Relaxed structures: Pnma Nb2C(100) on P6/mmm LaCu2(10-11)

6 cells of Nb2C(100) on 4 of LaCu2(10-11), with [01-1] along [11-2-3]; the film is strained by +4.1% and −4.3% in the plane and +0.3% along its normal. The learned potential PET-MAD placed the film on the substrate, for up to three pairs of terminations. DFT then relaxed up to 6 Å on each side of the interface, with the rest of the substrate held and the rest of the film rigid, and the same atoms of each slab alone.

The interface (36 C, 40 Cu, 20 La and 72 Nb atoms), relaxed in r2SCAN+rVV10:
168
Lattice="-2.1417 5.3449 0 -14.9916 -5.3449 0 0 0 40.96" pbc="T T F"
Cu -12.857 -3.041 6.63
Cu -8.574 -3.041 6.63
Cu -6.432 2.304 6.63
Cu -2.149 2.304 6.63
La -14.997 -5.213 6.752
La -12.855 0.132 6.752
La -8.572 0.132 6.752
La -4.289 0.132 6.752
Cu -14.999 -2.09 7.249
Cu -10.716 -2.09 7.249
Cu -6.432 -2.09 7.249
Cu -4.291 3.255 7.249
Cu -14.99 -0.136 8.836
Cu -10.707 -0.136 8.836
Cu -6.423 -0.136 8.836
Cu -2.14 -0.136 8.836
La -12.85 -2.408 9.468
La -8.567 -2.408 9.468
La -6.425 2.937 9.468
La -2.142 2.937 9.468
Cu -14.99 -4.62 9.768
Cu -12.848 0.725 9.768
Cu -8.565 0.725 9.768
Cu -4.282 0.725 9.768
Cu -14.992 -2.906 11.591
Cu -10.708 -2.906 11.591
Cu -8.567 2.439 11.591
Cu -4.283 2.439 11.591
La -14.992 0.196 12.036
La -10.708 0.196 12.036
La -6.425 0.196 12.036
La -2.142 0.196 12.036
Cu -12.85 -2.047 12.481
Cu -8.567 -2.047 12.481
Cu -6.425 3.297 12.481
Cu -2.142 3.297 12.481
Cu -2.164 5.207 13.998
Cu -12.858 -0.184 14.243
Cu -8.607 -0.308 14.294
La -4.273 2.781 14.527
Cu -4.332 -0.44 14.572
La -8.678 2.729 14.636
La -15.017 -2.411 14.661
Cu -2.178 0.702 14.915
Cu -12.891 -4.588 14.992
La -10.747 -2.397 15.065
Cu -6.455 0.662 15.109
Cu -10.756 0.59 15.237
Cu -3.705 0.509 16.821
La -2.388 5.19 16.789
Cu -5.71 -0.769 16.885
Cu -13.314 -3.266 17.039
Cu -10.437 2.12 17.044
Cu -2.125 2.26 16.95
La -13.316 0.094 17.453
La -8.248 0.083 17.582
La -5.784 2.848 17.642
Cu -15.329 -2.344 18.503
Cu -9.841 -2.284 18.65
Cu -2.261 0.41 18.792
Nb -6.837 -2.275 19.171
Nb -12.411 -2.332 19.295
Nb -4.952 0.235 19.313
Nb -10.691 0.37 19.288
Nb -14.14 -4.99 19.399
Nb -3.087 2.937 19.361
C -12.554 -0.337 20.024
C -6.92 -0.337 20.036
C -14.318 -2.986 20.14
C -8.642 -2.988 20.123
C -5.051 2.269 20.058
C -3.195 4.965 20.123
Nb -7.036 1.696 20.804
Nb -10.595 -3.691 20.92
Nb -14.461 -0.986 20.935
Nb -8.795 -0.978 20.935
Nb -3.046 -1.048 20.948
Nb -1.245 1.687 20.983
Nb -13.374 -3.678 22.011
Nb -11.615 -0.993 21.991
Nb -5.91 -1.004 21.964
Nb -9.824 1.671 21.984
Nb -4.116 1.651 21.983
Nb -2.316 4.318 22.03
C -4.009 -0.361 22.843
C -7.93 2.334 22.815
C -11.483 -3.005 22.853
C -15.409 -0.356 22.862
C -9.722 -0.342 22.852
C -2.211 2.307 22.872
Nb -15.292 -2.365 23.727
Nb -9.589 -2.356 23.708
Nb -13.511 0.313 23.716
Nb -7.807 0.328 23.692
Nb -2.102 0.297 23.719
Nb -6.037 2.972 23.694
Nb -14.222 -5.048 24.709
Nb -12.437 -2.376 24.709
Nb -6.726 -2.376 24.709
Nb -10.652 0.297 24.709
Nb -4.941 0.297 24.709
Nb -3.157 2.969 24.709
C -16.245 -1.729 25.574
C -10.534 -1.729 25.574
C -14.461 0.943 25.574
C -8.749 0.943 25.574
C -3.038 0.943 25.574
C -6.965 3.616 25.574
Nb -14.344 -1.072 26.455
Nb -8.633 -1.072 26.455
Nb -12.559 1.601 26.455
Nb -6.848 1.601 26.455
Nb -1.137 1.601 26.455
Nb -5.063 4.273 26.455
Nb -13.273 -3.747 27.466
Nb -11.488 -1.075 27.466
Nb -5.777 -1.075 27.466
Nb -9.703 1.598 27.466
Nb -3.992 1.598 27.466
Nb -2.207 4.27 27.466
C -15.174 -4.402 28.345
C -13.389 -1.73 28.345
C -7.678 -1.73 28.345
C -11.604 0.943 28.345
C -5.893 0.943 28.345
C -4.109 3.615 28.345
Nb -15.289 -2.374 29.211
Nb -9.578 -2.374 29.211
Nb -13.504 0.299 29.211
Nb -7.793 0.299 29.211
Nb -2.082 0.299 29.211
Nb -6.008 2.971 29.211
Nb -14.206 -5.043 30.219
Nb -12.421 -2.371 30.219
Nb -6.71 -2.371 30.219
Nb -10.637 0.302 30.219
Nb -4.925 0.302 30.219
Nb -3.141 2.974 30.219
C -14.32 -3.031 31.05
C -8.609 -3.031 31.05
C -12.535 -0.358 31.05
C -6.824 -0.358 31.05
C -1.113 -0.358 31.05
C -5.039 2.314 31.05
Nb -10.515 -3.684 31.899
Nb -14.441 -1.011 31.899
Nb -8.73 -1.011 31.899
Nb -3.019 -1.011 31.899
Nb -6.946 1.661 31.899
Nb -1.234 1.661 31.899
Nb -13.411 -3.658 32.967
Nb -11.627 -0.985 32.967
Nb -5.916 -0.985 32.967
Nb -9.842 1.687 32.967
Nb -4.131 1.687 32.967
Nb -2.346 4.36 32.967
C -11.488 -3.012 33.881
C -15.414 -0.34 33.881
C -9.703 -0.34 33.881
C -3.992 -0.34 33.881
C -7.918 2.333 33.881
C -2.207 2.333 33.881
Nb -15.307 -2.346 34.46
Nb -9.596 -2.346 34.46
Nb -13.522 0.326 34.46
Nb -7.811 0.326 34.46
Nb -2.1 0.326 34.46
Nb -6.026 2.998 34.46

The strained slab of Pnma Nb2C(100) alone (36 C and 72 Nb atoms), relaxed in r2SCAN+rVV10:
108
Lattice="-2.1417 5.3449 0 -14.9916 -5.3449 0 0 0 28" pbc="T T F"
Nb -14.248 -4.959 6.459
Nb -12.462 -2.288 6.461
Nb -6.752 -2.287 6.46
Nb -10.678 0.385 6.46
Nb -4.967 0.384 6.46
Nb -3.18 3.057 6.462
C -14.373 -2.948 7.056
C -8.662 -2.948 7.056
C -12.587 -0.276 7.056
C -6.877 -0.276 7.056
C -1.165 -0.276 7.056
C -5.091 2.396 7.056
Nb -10.582 -3.609 7.969
Nb -14.509 -0.935 7.967
Nb -8.797 -0.936 7.969
Nb -3.086 -0.936 7.968
Nb -7.012 1.737 7.968
Nb -1.301 1.736 7.97
Nb -13.424 -3.621 9.043
Nb -11.639 -0.949 9.043
Nb -5.928 -0.949 9.043
Nb -9.854 1.724 9.043
Nb -4.143 1.723 9.043
Nb -2.359 4.396 9.043
C -11.521 -2.963 9.891
C -15.448 -0.29 9.891
C -9.737 -0.29 9.891
C -4.026 -0.29 9.891
C -7.952 2.382 9.891
C -2.241 2.382 9.892
Nb -15.339 -2.297 10.753
Nb -9.628 -2.298 10.753
Nb -13.555 0.375 10.753
Nb -7.843 0.375 10.753
Nb -2.132 0.375 10.753
Nb -6.059 3.047 10.753
Nb -14.26 -4.983 11.748
Nb -12.475 -2.311 11.748
Nb -6.764 -2.311 11.748
Nb -10.69 0.362 11.748
Nb -4.979 0.362 11.748
Nb -3.195 3.034 11.748
C -12.357 -4.336 12.613
C -16.283 -1.664 12.613
C -10.572 -1.664 12.613
C -4.861 -1.664 12.613
C -8.787 1.009 12.613
C -3.076 1.008 12.613
Nb -10.455 -3.679 13.494
Nb -14.382 -1.007 13.494
Nb -8.67 -1.007 13.494
Nb -2.959 -1.007 13.494
Nb -6.886 1.666 13.494
Nb -1.175 1.666 13.494
Nb -13.311 -3.682 14.505
Nb -11.526 -1.009 14.505
Nb -5.815 -1.009 14.505
Nb -9.741 1.663 14.505
Nb -4.03 1.663 14.505
Nb -2.245 4.335 14.505
C -15.212 -4.337 15.384
C -13.427 -1.665 15.384
C -7.716 -1.665 15.384
C -11.642 1.008 15.384
C -5.931 1.008 15.384
C -4.146 3.68 15.384
Nb -15.327 -2.309 16.25
Nb -9.616 -2.309 16.25
Nb -13.542 0.364 16.25
Nb -7.831 0.364 16.25
Nb -2.12 0.364 16.25
Nb -6.046 3.036 16.25
Nb -14.244 -4.978 17.258
Nb -12.459 -2.306 17.258
Nb -6.748 -2.306 17.258
Nb -10.674 0.367 17.258
Nb -4.963 0.367 17.258
Nb -3.179 3.039 17.258
C -14.358 -2.966 18.089
C -8.647 -2.966 18.089
C -12.573 -0.293 18.089
C -6.862 -0.293 18.089
C -1.151 -0.293 18.089
C -5.077 2.379 18.089
Nb -10.553 -3.619 18.938
Nb -14.479 -0.946 18.938
Nb -8.768 -0.946 18.938
Nb -3.057 -0.946 18.938
Nb -6.983 1.726 18.938
Nb -1.272 1.726 18.938
Nb -13.449 -3.592 20.006
Nb -11.665 -0.92 20.006
Nb -5.954 -0.92 20.006
Nb -9.88 1.752 20.006
Nb -4.169 1.752 20.006
Nb -2.384 4.425 20.006
C -11.526 -2.947 20.921
C -15.452 -0.275 20.921
C -9.741 -0.275 20.921
C -4.03 -0.275 20.921
C -7.956 2.398 20.921
C -2.245 2.398 20.921
Nb -15.345 -2.281 21.5
Nb -9.634 -2.281 21.5
Nb -13.56 0.391 21.5
Nb -7.849 0.391 21.5
Nb -2.138 0.391 21.5
Nb -6.064 3.063 21.5

The interface (36 C, 40 Cu, 20 La and 72 Nb atoms), relaxed in r2SCAN+rVV10:
168
Lattice="-2.1417 5.3449 0 -14.9916 -5.3449 0 0 0 40.96" pbc="T T F"
Cu -12.857 -3.041 6.577
Cu -8.574 -3.041 6.577
Cu -6.432 2.304 6.577
Cu -2.149 2.304 6.577
La -14.997 -5.213 6.7
La -12.855 0.132 6.7
La -8.572 0.132 6.7
La -4.289 0.132 6.7
Cu -14.999 -2.09 7.197
Cu -10.716 -2.09 7.197
Cu -6.432 -2.09 7.197
Cu -4.291 3.255 7.197
Cu -14.99 -0.136 8.783
Cu -10.707 -0.136 8.783
Cu -6.423 -0.136 8.783
Cu -2.14 -0.136 8.783
La -12.85 -2.408 9.416
La -8.567 -2.408 9.416
La -6.425 2.937 9.416
La -2.142 2.937 9.416
Cu -14.99 -4.62 9.716
Cu -12.848 0.725 9.716
Cu -8.565 0.725 9.716
Cu -4.282 0.725 9.716
Cu -14.992 -2.906 11.539
Cu -10.708 -2.906 11.539
Cu -8.567 2.439 11.539
Cu -4.283 2.439 11.539
La -14.992 0.196 11.984
La -10.708 0.196 11.984
La -6.425 0.196 11.984
La -2.142 0.196 11.984
Cu -12.85 -2.047 12.429
Cu -8.567 -2.047 12.429
Cu -6.425 3.297 12.429
Cu -2.142 3.297 12.429
Cu -12.838 -0.226 14.035
Cu -2.261 5.035 14.204
Cu -4.313 -0.365 14.253
La -10.586 -2.385 14.435
La -15.174 -2.497 14.539
Cu -8.567 -0.216 14.482
Cu -13.03 -4.482 14.733
La -8.621 2.86 14.771
La -4.328 2.719 14.954
Cu -6.383 0.609 15.062
Cu -10.72 0.804 15.05
Cu -2.232 0.38 15.199
Cu -12.713 -2.505 16.323
La -13.288 0.497 16.641
Cu -8.601 -2.774 16.939
Cu -7.751 0.961 16.98
Cu -1.887 1.83 17.026
Cu -14.739 -2.126 17.359
La -16.922 -0.216 17.45
La -4.997 -0.365 17.572
La -10.595 -0.559 17.809
Cu -12.642 -3.165 18.702
Cu -8.989 2.152 18.669
Cu -3.471 2.238 18.657
Nb -7.94 -0.558 19.248
Nb -6.306 2.112 19.235
Nb -9.824 -3.216 19.326
Nb -2.358 -0.427 19.317
Nb -15.666 -3.14 19.442
Nb -13.775 -0.459 19.399
C -11.839 0.168 20.138
C -6.141 0.186 20.075
C -0.498 0.202 20.109
C -4.494 2.923 20.15
C -13.731 -2.454 20.2
C -7.956 -2.516 20.161
Nb -13.585 -4.499 20.993
Nb -11.768 -1.836 21.006
Nb -6.014 -1.812 20.965
Nb -9.941 0.821 20.991
Nb -4.265 0.874 20.965
Nb -2.528 3.567 20.996
Nb -8.877 -1.856 22.015
Nb -7.1 0.81 22.017
Nb -5.351 3.498 22.027
Nb -14.624 -1.828 22.057
Nb -12.807 0.826 22.055
Nb -1.423 0.839 22.063
C -6.965 -1.206 22.847
C -14.475 -3.869 22.867
C -12.681 -1.201 22.87
C -10.88 1.47 22.856
C -5.196 1.476 22.851
C -3.426 4.148 22.869
Nb -10.778 -0.542 23.745
Nb -5.077 -0.53 23.744
Nb -8.983 2.133 23.735
Nb -3.299 2.138 23.749
Nb -12.574 -3.212 23.752
Nb -16.509 -0.532 23.756
Nb -15.423 -3.214 24.758
Nb -9.712 -3.214 24.758
Nb -13.639 -0.541 24.758
Nb -7.928 -0.541 24.758
Nb -2.217 -0.541 24.758
Nb -6.143 2.131 24.758
C -11.609 -3.871 25.641
C -15.536 -1.198 25.641
C -9.825 -1.198 25.641
C -4.113 -1.198 25.641
C -8.04 1.474 25.641
C -2.329 1.474 25.641
Nb -13.512 -4.518 26.508
Nb -11.727 -1.845 26.508
Nb -6.016 -1.845 26.508
Nb -9.943 0.827 26.508
Nb -4.231 0.827 26.508
Nb -2.447 3.5 26.508
Nb -14.568 -1.829 27.498
Nb -8.857 -1.829 27.498
Nb -12.783 0.843 27.498
Nb -7.072 0.843 27.498
Nb -1.361 0.843 27.498
Nb -5.287 3.516 27.498
C -10.76 -2.476 28.363
C -14.686 0.196 28.363
C -8.975 0.196 28.363
C -3.264 0.196 28.363
C -7.19 2.869 28.363
C -1.479 2.869 28.363
Nb -12.662 -3.133 29.244
Nb -16.588 -0.461 29.244
Nb -10.877 -0.461 29.244
Nb -5.166 -0.461 29.244
Nb -9.092 2.211 29.244
Nb -3.381 2.211 29.244
Nb -15.525 -3.132 30.26
Nb -9.813 -3.133 30.26
Nb -13.74 -0.46 30.26
Nb -8.029 -0.46 30.26
Nb -2.318 -0.46 30.26
Nb -6.244 2.212 30.26
C -13.621 -2.473 31.123
C -7.91 -2.473 31.123
C -11.836 0.199 31.123
C -6.125 0.199 31.123
C -0.414 0.199 31.123
C -4.34 2.872 31.123
Nb -13.471 -4.511 31.942
Nb -11.686 -1.838 31.942
Nb -5.975 -1.838 31.942
Nb -9.901 0.834 31.942
Nb -4.19 0.834 31.942
Nb -2.405 3.506 31.942
Nb -14.544 -1.859 32.995
Nb -8.833 -1.859 32.995
Nb -12.759 0.813 32.995
Nb -7.048 0.813 32.995
Nb -1.337 0.813 32.995
Nb -5.263 3.485 32.995
C -14.438 -3.852 33.915
C -12.654 -1.18 33.915
C -6.943 -1.18 33.915
C -10.869 1.493 33.915
C -5.158 1.493 33.915
C -3.373 4.165 33.915
Nb -12.545 -3.179 34.506
Nb -16.471 -0.507 34.506
Nb -10.76 -0.507 34.506
Nb -5.049 -0.507 34.506
Nb -8.975 2.166 34.506
Nb -3.264 2.166 34.506

The strained slab of Pnma Nb2C(100) alone (36 C and 72 Nb atoms), relaxed in r2SCAN+rVV10:
108
Lattice="-2.1417 5.3449 0 -14.9916 -5.3449 0 0 0 28.8" pbc="T T F"
Nb -15.618 -3.144 6.881
Nb -9.908 -3.144 6.881
Nb -13.834 -0.472 6.881
Nb -8.123 -0.471 6.881
Nb -2.412 -0.471 6.882
Nb -6.338 2.201 6.88
C -13.714 -2.477 7.464
C -8.004 -2.477 7.464
C -11.93 0.195 7.463
C -6.218 0.195 7.463
C -0.508 0.195 7.464
C -4.434 2.867 7.464
Nb -13.614 -4.462 8.389
Nb -11.83 -1.789 8.389
Nb -6.118 -1.789 8.388
Nb -10.045 0.883 8.389
Nb -4.334 0.883 8.389
Nb -2.549 3.555 8.389
Nb -14.66 -1.828 9.444
Nb -8.949 -1.828 9.444
Nb -12.876 0.845 9.444
Nb -7.165 0.845 9.444
Nb -1.453 0.845 9.444
Nb -5.38 3.517 9.444
C -14.511 -3.861 10.277
C -12.726 -1.188 10.277
C -7.015 -1.188 10.277
C -10.941 1.484 10.277
C -5.23 1.484 10.277
C -3.445 4.157 10.277
Nb -12.612 -3.196 11.145
Nb -16.538 -0.524 11.145
Nb -10.827 -0.524 11.145
Nb -5.116 -0.524 11.145
Nb -9.042 2.149 11.145
Nb -3.331 2.149 11.145
Nb -15.473 -3.196 12.157
Nb -9.762 -3.196 12.157
Nb -13.689 -0.523 12.157
Nb -7.978 -0.523 12.157
Nb -2.267 -0.523 12.157
Nb -6.193 2.149 12.157
C -11.659 -3.853 13.04
C -15.585 -1.18 13.04
C -9.874 -1.18 13.04
C -4.163 -1.18 13.04
C -8.09 1.492 13.04
C -2.379 1.492 13.04
Nb -13.562 -4.5 13.907
Nb -11.777 -1.827 13.907
Nb -6.066 -1.827 13.907
Nb -9.992 0.845 13.907
Nb -4.281 0.845 13.907
Nb -2.497 3.518 13.907
Nb -14.618 -1.811 14.897
Nb -8.907 -1.811 14.897
Nb -12.833 0.861 14.897
Nb -7.122 0.861 14.897
Nb -1.411 0.861 14.897
Nb -5.337 3.534 14.897
C -10.81 -2.458 15.762
C -14.736 0.214 15.762
C -9.025 0.214 15.762
C -3.314 0.214 15.762
C -7.24 2.887 15.762
C -1.529 2.887 15.762
Nb -12.711 -3.115 16.643
Nb -16.638 -0.443 16.643
Nb -10.927 -0.443 16.643
Nb -5.216 -0.443 16.643
Nb -9.142 2.229 16.643
Nb -3.431 2.229 16.643
Nb -15.575 -3.115 17.66
Nb -9.863 -3.115 17.66
Nb -13.79 -0.442 17.66
Nb -8.079 -0.442 17.66
Nb -2.368 -0.442 17.66
Nb -6.294 2.23 17.66
C -13.671 -2.455 18.522
C -7.959 -2.455 18.522
C -11.886 0.217 18.522
C -6.175 0.217 18.522
C -0.464 0.217 18.522
C -4.39 2.89 18.522
Nb -13.52 -4.493 19.341
Nb -11.736 -1.82 19.341
Nb -6.025 -1.821 19.341
Nb -9.951 0.852 19.341
Nb -4.24 0.852 19.341
Nb -2.455 3.524 19.341
Nb -14.594 -1.841 20.394
Nb -8.883 -1.841 20.394
Nb -12.809 0.831 20.394
Nb -7.098 0.831 20.394
Nb -1.387 0.831 20.394
Nb -5.313 3.503 20.394
C -14.488 -3.834 21.314
C -12.704 -1.162 21.314
C -6.993 -1.162 21.314
C -10.919 1.511 21.314
C -5.208 1.511 21.314
C -3.423 4.183 21.314
Nb -12.595 -3.161 21.905
Nb -16.521 -0.489 21.905
Nb -10.81 -0.489 21.905
Nb -5.099 -0.489 21.905
Nb -9.025 2.184 21.905
Nb -3.314 2.184 21.905
